Relaxed surfaces of BeThGa2N4 (P3121)

Miller indices refer to the conventional cell with roughly a = 5.1 Å, c = 12.4 Å. A slab's termination, or an adsorbate's site, needn't be the most stable one. Unless it was free, the lattice is the bulk crystal's, which may come from another functional.

A (11-22) slab (15 Be, 30 Ga, 60 N and 15 Th atoms), relaxed in r2SCAN with the first 42 atoms held:
120
Lattice="8.872 0 0 0 13.4481 0 0 0 27.3118" pbc="T T F"
N 8.503 10.932 11.544
N 2.119 4.96 11.569
N 5.506 10.933 11.62
Be 3.152 6.407 11.686
N 2.317 12.323 11.833
Ga 6.247 7.337 12.011
Th 6.989 12.999 12.005
Th 0 8.458 12.147
N 4.304 3.173 12.28
N 4.805 6.152 12.345
N 7.802 6.097 12.398
Ga 1.501 0.505 12.546
Be 4.436 1.471 12.786
N 2.251 7.428 12.834
Ga 2.625 9.35 12.84
Ga 7.371 2.325 13.296
Be 5.72 10.239 13.264
N 6.621 8.705 13.36
Th 1.883 3.383 13.584
Ga 4.745 4.557 13.593
Ga 8.563 11.184 13.554
N 0.132 13.091 13.596
N 5.875 1.046 13.778
N 2.997 1.074 13.789
N 6.555 3.985 13.938
N 4.067 9.956 13.912
N 1.07 9.957 13.988
Be 7.588 5.431 14.054
N 6.754 11.348 14.201
Ga 1.811 6.362 14.379
Th 2.553 12.024 14.374
Th 4.436 7.483 14.515
N 8.74 2.198 14.648
N 0.369 5.176 14.713
N 3.366 5.122 14.766
Ga 5.937 12.978 14.914
Be 0 0.495 15.154
N 6.687 6.452 15.202
Ga 7.061 8.374 15.208
Be 1.284 9.264 15.632
Ga 2.935 1.35 15.664
N 2.185 7.73 15.728
Ga 0.206 2.722 7.67
N 2.694 9.268 8.173
Ga 2.352 11.03 8.521
Be 4.431 3.574 8.617
Ga 7.339 4.327 8.556
Ga 4.774 5.946 8.651
N 6.276 10.524 8.726
N 0.294 1.371 8.87
Th 1.891 5.275 8.929
Be 5.616 11.989 8.868
Ga 8.4 13.082 8.879
N 5.87 3.13 9.096
N 2.972 3.154 9.064
N 6.608 6.001 9.094
N 3.927 12.029 9.11
N 1.033 12.085 9.279
N 6.652 13.183 9.427
Th 4.631 9.337 9.55
Th 2.509 0.585 9.599
Be 7.603 7.215 9.604
Ga 1.879 8.298 9.601
N 3.403 6.887 9.805
N 0.414 7.035 9.846
N 8.74 4.099 9.945
Ga 5.968 1.435 9.986
Ga 7.106 10.34 10.414
Be 0.024 2.409 10.499
N 6.859 8.362 10.514
Ga 2.956 3.287 10.96
N 2.094 9.651 10.992
Be 1.245 11.211 10.972
N 4.562 0.664 11.153
Ga 4.113 12.152 11.15
Th 6.341 4.294 11.309
Ga 0.31 5.505 11.27
N 1.463 2.01 11.381
N 7.45 2.012 11.391
Ga 4.163 10.225 15.873
N 4.503 12.136 15.918
Th 6.34 2.378 15.988
Ga 0.363 3.578 15.97
N 7.365 0.159 16.204
N 2.211 3.066 16.197
N 1.573 13.386 16.169
N 5.461 8.965 16.277
N 8.448 9.022 16.341
Be 3.271 4.451 16.385
N 2.327 10.225 16.607
Ga 6.441 5.495 16.81
Th 7.113 11.034 16.769
Th 0.426 6.529 16.954
N 4.322 1.255 17.069
N 4.88 4.393 17.145
N 7.929 4.252 17.154
Ga 1.932 11.867 17.425
Be 4.502 12.984 17.477
N 2.385 5.5 17.762
Be 5.51 8.501 17.909
Ga 2.31 8.721 17.902
Ga 7.005 0.397 18.225
N 6.379 6.936 18.218
N 0.096 12.058 18.244
Ga 4.826 2.793 18.393
Be 7.981 3.163 18.43
N 5.852 12.383 18.408
N 6.644 2.214 18.468
Ga 7.881 8.514 18.473
Th 2.158 1.191 18.576
N 0.773 7.972 18.745
N 3.984 8.484 18.742
N 3.214 12.403 18.686
Ga 1.892 4.014 18.795
Th 4.299 6.112 18.835
N 6.516 9.727 18.77
N 8.831 13.135 18.805
N 0.561 2.758 18.974
N 3.382 3.065 19.513
Th 4.748 10.854 19.499

A (10-18) slab (21 Be, 42 Ga, 84 N and 21 Th atoms), relaxed in r2SCAN with the first 66 atoms held:
168
Lattice="5.1223 0 0 0 37.6035 0 0 0 25.6145" pbc="T T F"
N 5.084 15.632 11.221
Th 3.649 17.763 11.207
N 1.518 24.03 11.191
Ga 3.249 27.078 11.182
Be 3.639 11.114 11.34
Ga 3.785 14.209 11.299
Ga 3.21 20.824 11.287
Be 3.303 23.832 11.276
Th 2.947 29.916 11.34
N 1.414 32.206 11.27
Ga 3.21 1.404 11.394
Ga 3.785 8.019 11.382
N 1.414 27.625 11.411
Be 3.303 36 11.405
Th 3.649 4.465 11.474
N 5.084 6.596 11.46
Ga 3.249 32.753 11.499
N 1.518 35.802 11.49
N 4.718 9.761 11.83
N 1.185 18.214 11.781
N 4.009 34.435 11.937
N 1.448 21.211 12.211
N 2.156 8.28 12.317
N 3.746 37.432 12.367
Ga 0.688 22.892 12.648
N 2.523 11.446 12.688
Th 1.087 13.577 12.673
Be 0.742 19.645 12.743
N 4.079 19.843 12.658
N 3.976 28.02 12.737
Ga 1.224 3.833 12.849
Be 1.078 6.928 12.807
Ga 1.224 10.023 12.766
Ga 0.649 16.638 12.754
Th 0.386 25.729 12.807
Th 1.087 0.278 12.941
N 2.523 2.409 12.926
N 3.976 23.439 12.878
Be 0.742 31.813 12.872
Ga 0.649 34.821 12.86
Ga 0.688 28.567 12.966
N 4.079 31.616 12.957
N 3.746 14.027 13.248
N 2.156 5.575 13.297
N 1.448 30.248 13.404
N 4.009 17.024 13.677
N 4.718 4.094 13.784
N 1.185 33.245 13.834
Th 3.649 9.39 14.14
N 1.518 15.657 14.125
Ga 3.249 18.705 14.115
Ga 3.785 5.836 14.232
N 5.084 7.259 14.155
Ga 3.21 12.451 14.221
Be 3.303 15.459 14.21
N 1.414 23.833 14.204
Be 3.639 2.741 14.274
N 1.414 19.252 14.345
Th 2.947 21.543 14.274
Be 3.303 27.627 14.338
Ga 3.21 30.635 14.327
Ga 3.785 37.25 14.316
Ga 3.249 24.381 14.433
N 1.518 27.429 14.424
Th 3.649 33.695 14.408
N 5.084 35.826 14.393
N 1.395 32.289 8.13
N 1.586 2.606 8.236
N 4.775 20.904 8.23
N 4.78 24.108 8.203
N 5.094 11.228 8.366
Ga 3.879 22.513 8.404
Th 3.531 26.026 8.354
N 1.457 36.142 8.433
Th 2.703 0.734 8.485
Ga 3.18 29.258 8.549
Th 3.654 13.03 8.575
N 4.964 14.778 8.564
Ga 3.979 16.352 8.637
Be 2.937 32.232 8.572
Ga 2.968 3.704 8.703
Be 3.939 19.579 8.742
Ga 0.567 30.811 8.745
N 1.603 6.703 8.839
N 1.368 26.342 8.845
Ga 3.112 35.357 8.804
Be 3.188 6.667 8.879
Ga 3.818 9.983 8.879
N 4.676 18.116 8.975
N 3.89 5.22 9.149
N 1.447 29.225 9.148
N 3.841 30.899 9.143
N 3.516 33.611 9.16
N 3.815 8.192 9.366
N 2.299 16.523 9.509
N 4.097 27.949 9.586
Th 0.671 33.805 9.637
Ga 1.282 18.157 9.688
N 2.536 19.763 9.718
Th 1.086 21.676 9.75
Be 0.78 27.783 9.699
Ga 0.591 5.504 9.782
Be 1.128 15.222 9.822
Ga 0.633 24.882 9.78
N 3.933 36.682 9.814
Be 0.706 2.505 9.917
Th 1.171 8.51 9.944
Ga 1.055 11.924 9.939
N 4.043 2.383 9.957
N 2.513 10.765 9.964
Ga 0.656 36.839 10.082
N 2.131 13.814 10.279
N 3.676 22.421 10.345
N 1.427 0.971 10.498
N 4.005 25.38 10.747
N 1.176 3.963 10.842
N 4.674 12.505 10.906
N 4.674 1.351 14.708
N 1.176 9.892 14.772
N 4.005 26.078 14.867
N 1.427 12.884 15.116
N 2.131 0.041 15.336
N 3.676 29.038 15.269
Ga 0.656 14.62 15.532
Ga 1.055 1.931 15.675
N 2.513 3.091 15.65
Th 1.171 5.345 15.671
Be 0.706 11.35 15.697
N 4.043 11.472 15.657
Ga 0.591 8.351 15.833
N 3.933 14.777 15.801
Ga 0.633 26.577 15.835
Be 1.128 36.237 15.793
Be 0.78 23.675 15.916
Th 1.086 29.782 15.865
N 2.536 31.696 15.896
Ga 1.282 33.302 15.926
Th 0.671 17.654 15.978
N 4.097 23.51 16.028
N 2.299 34.935 16.105
N 3.815 5.663 16.249
N 3.89 8.635 16.465
N 3.516 17.848 16.455
N 3.841 20.56 16.471
N 1.447 22.234 16.466
N 4.676 33.343 16.64
Ga 3.818 3.872 16.735
Be 3.188 7.189 16.736
N 1.603 7.152 16.776
Ga 3.112 16.102 16.81
N 1.368 25.117 16.77
Ga 2.968 10.151 16.912
Ga 0.567 20.648 16.87
Be 3.939 31.879 16.872
Th 3.654 0.825 17.04
Be 2.937 19.227 17.043
Ga 3.979 35.107 16.978
Th 2.703 13.121 17.13
Ga 3.18 22.201 17.066
N 4.964 36.681 17.05
N 5.094 2.627 17.248
N 1.457 15.317 17.181
Ga 3.879 28.945 17.21
Th 3.531 25.432 17.261
N 1.586 11.25 17.379
N 4.78 27.35 17.412
N 4.775 30.555 17.384
N 1.395 19.169 17.484

A (11-22) slab (15 Be, 30 Ga, 60 N and 15 Th atoms), relaxed in r2SCAN with the first 44 atoms held:
120
Lattice="8.872 0 0 0 13.4481 0 0 0 27.7264" pbc="T T F"
N 1.439 2.022 11.675
N 7.434 2.049 11.687
N 2.119 4.96 11.835
N 8.503 10.932 11.81
N 5.506 10.933 11.886
Be 3.152 6.407 11.952
N 2.317 12.323 12.099
Ga 6.247 7.337 12.277
Th 6.989 12.999 12.271
Th 0 8.458 12.413
N 4.304 3.173 12.546
N 4.805 6.152 12.611
N 7.802 6.097 12.664
Ga 1.501 0.505 12.812
Be 4.436 1.471 13.052
N 2.251 7.428 13.1
Ga 2.625 9.35 13.106
Be 5.72 10.239 13.53
Ga 7.371 2.325 13.562
N 6.621 8.705 13.626
Ga 8.563 11.184 13.82
Th 1.883 3.383 13.85
Ga 4.745 4.557 13.859
N 0.132 13.091 13.862
N 5.875 1.046 14.044
N 2.997 1.074 14.055
N 6.555 3.985 14.204
N 4.067 9.956 14.178
Be 7.588 5.431 14.32
N 1.07 9.957 14.254
N 6.754 11.348 14.467
Ga 1.811 6.362 14.645
Th 2.553 12.024 14.64
Th 4.436 7.483 14.781
N 8.74 2.198 14.914
N 3.366 5.122 15.032
N 0.369 5.176 14.979
Ga 5.937 12.978 15.18
Be 0 0.495 15.42
N 6.687 6.452 15.468
Ga 7.061 8.374 15.474
Ga 2.935 1.35 15.93
Be 1.284 9.264 15.898
N 2.185 7.73 15.994
N 3.972 4.989 7.993
N 2.694 9.25 8.458
Be 4.394 3.587 8.722
Ga 2.306 11.016 8.761
Ga 7.317 4.256 8.902
Th 2.035 5.098 9.038
Ga 4.832 6.218 9.037
N 6.271 10.53 9
Be 5.601 12.001 9.133
Ga 8.392 13.157 9.17
N 0.299 1.374 9.287
N 5.853 3.131 9.346
N 3.023 2.991 9.402
N 6.65 5.985 9.378
N 3.916 11.967 9.391
N 0.969 12.01 9.513
N 6.627 13.168 9.723
Th 2.344 0.67 9.766
Be 7.615 7.234 9.875
Ga 1.897 8.238 9.875
Th 4.564 9.43 9.861
N 8.748 4.082 10.128
Ga 5.938 1.434 10.236
N 3.437 6.954 10.17
N 0.394 7.097 10.17
Be 0.017 2.373 10.646
Ga 7.103 10.334 10.684
N 6.822 8.368 10.781
Ga 2.943 3.263 11.239
Be 1.249 11.216 11.21
N 2.104 9.647 11.27
Ga 0.323 5.527 11.415
Ga 4.101 12.223 11.38
N 4.633 0.654 11.496
Th 6.318 4.278 11.571
Th 6.345 2.394 16.172
Ga 0.365 3.583 16.219
Ga 4.158 10.206 16.155
N 4.521 12.124 16.206
N 1.428 0.078 16.422
N 7.307 0.138 16.524
N 2.199 3.059 16.536
Be 3.258 4.403 16.585
N 5.495 8.947 16.585
N 8.511 8.884 16.575
Ga 6.254 5.349 16.924
N 2.343 10.305 16.869
Th 7.054 11.058 17.002
Th 8.803 6.553 17.25
N 4.817 4.199 17.303
N 4.242 1.15 17.445
N 7.854 4.19 17.36
Ga 1.458 11.969 17.51
Ga 2.571 7.531 17.833
Be 4.3 12.793 17.824
N 2.34 5.602 18.05
Be 5.656 8.272 18.241
Ga 6.711 0.37 18.387
N 6.379 6.593 18.393
N 0.044 11.21 18.492
Ga 4.795 2.68 18.623
Be 7.963 3.115 18.663
Ga 8.562 9.321 18.651
N 5.763 12.272 18.742
Th 2.146 1.186 18.791
N 6.631 2.165 18.76
N 2.878 12.373 18.833
N 4.034 8.087 18.907
Ga 1.87 4.048 18.99
N 1.16 8.259 19.022
N 6.694 9.442 19.007
N 0.558 2.763 19.211
Th 4.503 5.764 19.265
Th 2.65 10.068 19.266
N 3.442 3.264 19.753
Ga 6.067 10.893 19.983

A (10-11) slab (9 Be, 18 Ga, 36 N and 9 Th atoms), relaxed in r2SCAN with the first 26 atoms held:
72
Lattice="5.1223 0 0 2.5611 13.202 0 0 0 27.9726" pbc="T T F"
Ga 3.21 1.746 11.806
N 2.523 3.57 11.988
N 3.976 10.788 12.314
Be 3.639 4.827 12.577
Ga 5.81 10.266 12.595
Ga 3.249 12.589 12.559
N 6.537 12.067 12.84
N 2.523 6.083 13.166
Ga 3.21 7.907 13.348
N 3.746 1.512 13.644
N 6.57 8.869 13.628
Th 1.087 2.242 13.655
N 4.718 4.357 13.937
Be 5.864 13.066 14.153
Ga 1.224 5.249 14.322
N 4.079 13.008 14.36
Th 2.947 10.682 14.666
Ga 3.785 2.914 15.011
N 4.079 8.357 14.972
Be 5.864 8.299 15.18
N 2.156 3.805 15.395
Th 3.649 5.921 15.678
N 6.307 6.65 15.688
N 6.57 12.496 15.705
Ga 0.649 0.255 15.984
N 5.084 2.079 16.166
Ga 3.019 0.669 7.84
N 6.361 12.098 8.226
N 5.514 4.674 8.312
Ga 3.022 11.87 8.463
Be 6.191 6.196 8.742
N 0.936 3.645 8.831
N 1.414 0.225 8.937
N 5.26 7.459 9.072
Th 3.646 3.515 9.269
Ga 5.241 9.308 9.262
N 3.853 10.49 9.463
N 2.257 5.809 9.781
Be 0.601 1.004 10.13
N 4.135 1.464 10.199
Ga 3.855 6.674 10.159
Th 5.473 12.185 10.359
N 6.493 9.778 10.752
Ga 1.325 4.578 11.019
Be 3.199 9.838 10.97
N 4.726 5.219 11.198
Th 6.273 7.543 11.485
N 3.693 8.147 11.462
N 1.422 0.852 11.598
N 6.463 9.278 16.552
Ga 5.738 11.127 16.726
Be 1.109 3.323 16.78
Ga 3.2 8.791 16.795
N 3.889 10.596 16.932
N 5.213 4.625 17.449
Ga 5.744 6.541 17.514
N 3.953 7.398 17.832
Th 3.783 0.77 17.89
N 3.667 13.166 17.878
N 2.227 2.799 18.125
Be 3.116 11.438 18.307
Ga 3.841 3.72 18.542
N 6.425 11.577 18.557
Th 5.512 9.308 18.938
Be 3.048 6.591 19.005
Ga 1.28 1.417 19.228
N 1.43 6.935 19.159
N 4.819 2.334 19.525
Th 1.167 4.611 19.726
N 3.381 5.139 19.73
N 3.915 10.628 19.702
Ga 4.852 12.232 19.84

A (10-12) slab (9 Be, 18 Ga, 36 N and 9 Th atoms), relaxed in r2SCAN with the first 30 atoms held:
72
Lattice="5.1223 0 0 0 15.2751 0 0 0 26.4532" pbc="T T F"
N 1.185 7.651 11.301
Be 0.742 9.376 11.263
Be 1.078 4.172 11.421
Th 2.947 11.809 11.421
N 1.185 0.692 11.541
Be 0.742 14.242 11.579
Th 3.649 1.391 11.751
N 4.079 14.13 11.763
N 5.084 5.219 12.331
N 2.156 3.348 12.601
N 1.414 9.978 12.799
Ga 3.249 9.398 12.926
N 1.448 13.27 12.916
Ga 0.649 6.924 13.005
Ga 1.224 1.666 13.238
Ga 3.785 4.101 13.215
Ga 3.21 14.118 13.448
N 4.009 7.772 13.537
Ga 0.688 11.643 13.527
N 3.976 11.064 13.655
N 4.718 2.418 13.852
N 2.523 0.547 14.122
Th 1.087 4.376 14.703
N 1.518 6.912 14.69
N 3.746 5.075 14.912
Be 3.303 6.8 14.874
Be 3.639 1.595 15.032
Th 0.386 9.233 15.032
Be 3.303 11.666 15.19
N 3.746 13.39 15.152
N 3.438 3.195 8.09
N 1.532 1.316 8.274
Th 0.953 3.343 8.325
Be 3.74 6.927 8.262
Be 3.126 1.589 8.437
N 2.564 7.78 8.707
N 4.73 5.991 8.936
N 3.846 12.296 9.342
N 3.924 0.531 9.417
Ga 0.527 12.138 9.418
Ga 2.719 9.445 9.527
Ga 0.704 0.364 9.603
Ga 3.708 4.226 9.646
Ga 1.24 6.612 9.573
Ga 3.261 14.099 9.655
N 1.376 13.738 9.997
N 1.325 10.539 10.05
N 2.185 5.09 10.344
N 5.079 3.216 10.517
Th 3.649 6.93 11.12
N 3.95 9.395 11.054
N 1.476 11.396 15.436
Th 1.153 14.128 15.405
N 2.637 2.641 16.015
N 4.832 0.767 16.229
N 3.998 10.493 16.438
Ga 3.289 4.31 16.564
Ga 0.746 6.818 16.585
N 4.029 7.358 16.609
Ga 1.319 1.508 16.868
Ga 0.26 11.683 16.929
Ga 3.849 14.3 16.913
Ga 3.104 9.068 17.063
N 1.523 5.208 17.255
N 2.481 0.092 17.591
N 0.227 13.359 17.557
N 1.624 8.178 17.719
Be 0.561 4.084 18.102
Th 3.792 1.803 18.24
N 4.104 4.563 18.264
N 0.851 2.54 18.422
Th 3.002 6.45 18.552
